Relaxed crystal structures

Ni2CoMoO6 (Cmmm), relaxed in r2SCAN+U:
{"group": "Cmmm", "cell": {"a": 6.218, "b": 6.497, "c": 5.968}, "sites": [["Ni", "4k", 0, 0, 0.2651], ["Co", "2b", 0.5, 0, 0], ["Mo", "2c", 0.5, 0, 0.5], ["O", "4j", 0, 0.2122, 0.5], ["O", "8o", 0.3032, 0, 0.226]]}

Ni2CoMoO6 (R3), relaxed in r2SCAN+U:
{"group": "R3", "cell": {"a": 5.09, "c": 13.84}, "sites": [["Mo", "3a", 0, 0, 0.152], ["Co", "3a", 0, 0, 0.356], ["Ni", "3a", 0, 0, 0.6481], ["Ni", "3a", 0, 0, 0.8541], ["O", "9b", 0.2908, -0.0101, 0.2461], ["O", "9b", 0.3336, 0.3026, 0.085]]}

Ni2CoMoO6 (C2/m), relaxed in r2SCAN+U:
{"group": "C2/m", "cell": {"a": 10.452, "b": 5.992, "c": 6.987, "beta": 89.22}, "sites": [["Mo", "4i", 0.3356, 0, 0.1131], ["Co", "4i", 0.8252, 0, 0.3508], ["Ni", "8j", 0.0858, 0.2578, 0.3457], ["O", "4i", 0.6631, 0, 0.1484], ["O", "4i", 0.171, 0, 0.1782], ["O", "8j", 0.4171, 0.2463, 0.1769], ["O", "2c", 0, 0, 0.5], ["O", "2d", 0, 0.5, 0.5], ["O", "4f", 0.25, 0.25, 0.5]]}

Ni2CoMoO6 (Pna21), relaxed in r2SCAN+U:
{"group": "Pna2_1", "cell": {"a": 5.152, "b": 8.759, "c": 9.533}, "sites": [["Ni", "4a", 0.1807, 0.1644, 0.575], ["Mo", "4a", 0.6633, 0.0302, 0.8056], ["Co", "4a", 0.1791, 0.1476, 0.015], ["Ni", "4a", 0.8309, 0.1653, 0.3239], ["O", "4a", 0.9885, 0.3343, 0.4417], ["O", "4a", 0.5394, 0.4891, 0.4402], ["O", "4a", 0.6412, 0.9948, 0.215], ["O", "4a", 0.177, 0.1522, 0.2164], ["O", "4a", 0.8349, 0.1597, 0.6941], ["O", "4a", 0.5324, 0.161, 0.9416]]}

Ni2CoMoO6 (Pc), relaxed in r2SCAN+U:
{"group": "Pc", "cell": {"a": 5.101, "b": 8.893, "c": 5.199, "beta": 107.92}, "sites": [["Co", "2a", 0.125, 0.1061, 0.375], ["Ni", "2a", 0.2591, 0.4311, 0.7681], ["Ni", "2a", 0.7644, 0.419, 0.2718], ["Mo", "2a", 0.746, 0.226, 0.7686], ["O", "2a", 0.9932, 0.0885, 0.9814], ["O", "2a", 0.9921, 0.2697, 0.5465], ["O", "2a", -0.0015, 0.4138, -0.0037], ["O", "2a", 0.5202, 0.1075, 0.5314], ["O", "2a", 0.545, 0.2707, 0.988], ["O", "2a", 0.5327, 0.4165, 0.5435]]}

Ni2CoMoO6 (P2/c), relaxed in r2SCAN+U:
{"group": "P2/c", "cell": {"a": 5.191, "b": 8.555, "c": 5.286, "beta": 112.15}, "sites": [["Co", "2e", 0, 0.0729, 0.75], ["Ni", "2e", 0, 0.4344, 0.75], ["Ni", "2f", 0.5, 0.4103, 0.25], ["Mo", "2f", 0.5, 0.2194, 0.75], ["O", "4g", 0.2518, 0.0857, 0.522], ["O", "4g", 0.2707, 0.2588, 0.9508], ["O", "4g", 0.2706, 0.4137, 0.5178]]}

Ni2CoMoO6 (P-1), relaxed in r2SCAN+U:
{"group": "P-1", "cell": {"a": 28.548, "b": 5.835, "c": 5.042, "alpha": 91.11, "beta": 91.58, "gamma": 92.12}, "sites": [["Co", "2i", -0.001, 0.3399, 0.2439], ["Mo", "2i", 0.0847, 0.8152, 0.264], ["Mo", "2i", 0.0751, 0.1744, 0.757], ["Co", "2i", 0.159, 0.3305, 0.2639], ["Co", "2i", 0.1603, 0.6467, 0.7797], ["Mo", "2i", 0.2451, 0.7966, 0.2965], ["Mo", "2i", 0.2344, 0.1617, 0.7746], ["Co", "2i", 0.3358, 0.0825, 0.0508], ["Ni", "2i", 0.3295, 0.3414, 0.565], ["Ni", "2i", 0.331, 0.5979, 0.0562], ["Ni", "2i", 0.4141, 0.8553, 0.8937], ["Ni", "2i", 0.4138, 0.1034, 0.4065], ["Ni", "2i", 0.4155, 0.3596, 0.9043], ["Ni", "2i", 0.4131, 0.6108, 0.4081], ["Ni", "2i", 0.5, 0.8747, 0.2494], ["Ni", "2i", 0.4999, 0.3752, 0.2504], ["O", "2i", 0.0459, 0.8865, 0.5802], ["O", "2i", 0.0438, 0.1083, 0.0584], ["O", "2i", 0.0386, 0.3721, 0.5989], ["O", "2i", 0.0385, 0.631, 0.1119], ["O", "2i", 0.1161, 0.8817, 0.9633], ["O", "2i", 0.114, 0.1031, 0.4415], ["O", "2i", 0.1212, 0.3584, 0.9097], ["O", "2i", 0.1212, 0.6179, 0.4224], ["O", "2i", 0.2063, 0.87, 0.6072], ["O", "2i", 0.2049, 0.105, 0.0822], ["O", "2i", 0.1983, 0.3625, 0.6173], ["O", "2i", 0.1983, 0.6225, 0.1317], ["O", "2i", 0.2779, 0.8794, 0.9982], ["O", "2i", 0.275, 0.0786, 0.4773], ["O", "2i", 0.2855, 0.3355, 0.8931], ["O", "2i", 0.2836, 0.592, 0.4049], ["O", "2i", 0.3737, 0.844, 0.215], ["O", "2i", 0.3729, 0.1138, 0.729], ["O", "2i", 0.368, 0.3527, 0.2374], ["O", "2i", 0.3717, 0.5867, 0.7406], ["O", "2i", 0.4572, 0.8662, 0.575], ["O", "2i", 0.457, 0.1156, 0.0785], ["O", "2i", 0.4569, 0.3666, 0.5735], ["O", "2i", 0.4574, 0.6163, 0.0793]]}

Ni2CoMoO6 (P-1), relaxed in r2SCAN+U:
{"group": "P-1", "cell": {"a": 14.496, "b": 5.854, "c": 5.1, "alpha": 91.62, "beta": 86.58, "gamma": 93.01}, "sites": [["Co", "2i", -0.0011, 0.3468, 0.2397], ["Mo", "2i", 0.1696, 0.8096, 0.2316], ["Mo", "2i", 0.1444, 0.1712, 0.7147], ["Co", "2i", 0.3466, 0.0957, 0.9358], ["Ni", "2i", 0.333, 0.3529, 0.4558], ["Ni", "2i", 0.3367, 0.6085, 0.9443], ["Ni", "2i", 0.5005, 0.877, 0.737], ["Ni", "2i", 0.5056, 0.3741, 0.7427], ["O", "2i", 0.0912, 0.8799, 0.5622], ["O", "2i", 0.0877, 0.1207, 0.0338], ["O", "2i", 0.0755, 0.3719, 0.5752], ["O", "2i", 0.0758, 0.6354, 0.092], ["O", "2i", 0.2317, 0.8911, 0.9184], ["O", "2i", 0.2262, 0.0908, 0.3957], ["O", "2i", 0.2472, 0.3447, 0.8027], ["O", "2i", 0.244, 0.6054, 0.3191], ["O", "2i", 0.4211, 0.8587, 0.0774], ["O", "2i", 0.419, 0.1287, 0.5982], ["O", "2i", 0.4075, 0.3672, 0.1092], ["O", "2i", 0.4174, 0.599, 0.6128]]}

Ni2CoMoO6 (P-1), relaxed in r2SCAN+U:
{"group": "P-1", "cell": {"a": 5.142, "b": 5.141, "c": 9.303, "alpha": 84.38, "beta": 100.67, "gamma": 120.04}, "sites": [["Ni", "1a", 0, 0, 0], ["Ni", "1f", 0.5, 0, 0.5], ["Ni", "2i", 0.1564, 0.3134, 0.4997], ["Mo", "2i", 0.3993, 0.6611, 0.2151], ["Co", "2i", 0.7454, 0.3366, 0.2349], ["O", "2i", 0.0693, 0.346, 0.1238], ["O", "2i", 0.697, 0.6876, 0.1275], ["O", "2i", 0.3604, 0.9725, 0.129], ["O", "2i", 0.7586, 0.9914, 0.3711], ["O", "2i", 0.1427, 0.6447, 0.3701], ["O", "2i", 0.4794, 0.3785, 0.3683]]}

Ni2CoMoO6 (P-1), relaxed in r2SCAN+U:
{"group": "P-1", "cell": {"a": 5.083, "b": 5.083, "c": 36.505, "alpha": 89.95, "beta": 90.08, "gamma": 119.95}, "sites": [["Ni", "1a", 0, 0, 0], ["Mo", "2i", 0.3339, 0.6721, 0.0535], ["Co", "2i", 0.6741, 0.3331, 0.0656], ["Mo", "2i", 0.0113, 0.008, 0.1195], ["Co", "2i", 0.3384, 0.6655, 0.1736], ["Mo", "2i", 0.6673, 0.3417, 0.1855], ["Co", "2i", -0.0029, 0.0004, 0.2395], ["Mo", "2i", 0.3316, 0.6673, 0.2951], ["Co", "2i", 0.665, 0.3339, 0.3003], ["Ni", "2i", 0.3243, 0.0011, 0.3668], ["Ni", "2i", -0.0015, 0.3251, 0.3668], ["Ni", "2i", 0.6745, 0.6753, 0.3668], ["Ni", "2i", 0.6649, 0.0002, 0.4335], ["Ni", "2i", -0.0004, 0.6657, 0.4335], ["Ni", "2i", 0.3341, 0.3349, 0.4335], ["Ni", "1b", 0, 0, 0.5], ["Ni", "2i", 0.3333, 0.6667, 0.5], ["O", "2i", 0.0233, 0.3497, 0.0316], ["O", "2i", 0.65, 0.6669, 0.0319], ["O", "2i", 0.3375, 0.9839, 0.0306], ["O", "2i", 0.3013, 0.3146, 0.0898], ["O", "2i", 0.6718, 0.962, 0.0903], ["O", "2i", 0.038, 0.6949, 0.0897], ["O", "2i", 0.7008, 0.6536, 0.1489], ["O", "2i", 0.322, 0.018, 0.1496], ["O", "2i", 0.9768, 0.2919, 0.149], ["O", "2i", 0.9847, 0.6422, 0.2086], ["O", "2i", 0.3549, 0.3369, 0.2084], ["O", "2i", 0.6665, 0.019, 0.2067], ["O", "2i", 0.0246, 0.3459, 0.2726], ["O", "2i", 0.6523, 0.6814, 0.2724], ["O", "2i", 0.3173, 0.9743, 0.2725], ["O", "2i", 0.6296, 0.984, 0.334], ["O", "2i", 0.0152, 0.6481, 0.334], ["O", "2i", 0.3517, 0.3698, 0.334], ["O", "2i", -0.0007, 0.0004, 0.4002], ["O", "2i", 0.3326, 0.667, 0.4004], ["O", "2i", 0.666, 0.3337, 0.4], ["O", "2i", 0.3329, 0.0003, 0.4667], ["O", "2i", -0.0004, 0.3331, 0.4667], ["O", "2i", 0.6668, 0.667, 0.4667]]}

Ni2CoMoO6 (Cc), relaxed in r2SCAN+U:
{"group": "Cc", "cell": {"a": 9.775, "b": 8.704, "c": 5.234, "beta": 97.88}, "sites": [["Co", "4a", 0.0625, 0.1038, 0.6875], ["Ni", "4a", 0.1096, 0.4235, 0.339], ["Ni", "4a", 0.3635, 0.0836, 0.1249], ["Mo", "4a", 0.3561, 0.2815, 0.6195], ["O", "4a", 0.992, 0.0901, 0.0208], ["O", "4a", 0.9809, 0.2612, 0.448], ["O", "4a", -0.017, 0.4154, -0.0026], ["O", "4a", 0.2609, 0.1002, 0.7562], ["O", "4a", 0.2637, 0.2476, 0.3008], ["O", "4a", 0.2379, 0.4185, 0.7148]]}

Ni2CoMoO6 (Pna21), relaxed in r2SCAN+U:
{"group": "Pna2_1", "cell": {"a": 5.233, "b": 8.711, "c": 9.475}, "sites": [["Co", "4a", 0.1871, 0.1638, 0.577], ["Mo", "4a", 0.6674, 0.0304, 0.8085], ["Ni", "4a", 0.2043, 0.1354, 0.0066], ["Ni", "4a", 0.8339, 0.1671, 0.3166], ["O", "4a", 0.9897, 0.3404, 0.4362], ["O", "4a", 0.5405, 0.4865, 0.4397], ["O", "4a", 0.6401, 0.9894, 0.2212], ["O", "4a", 0.1786, 0.1506, 0.2101], ["O", "4a", 0.837, 0.1583, 0.6933], ["O", "4a", 0.5573, 0.1704, 0.9445]]}
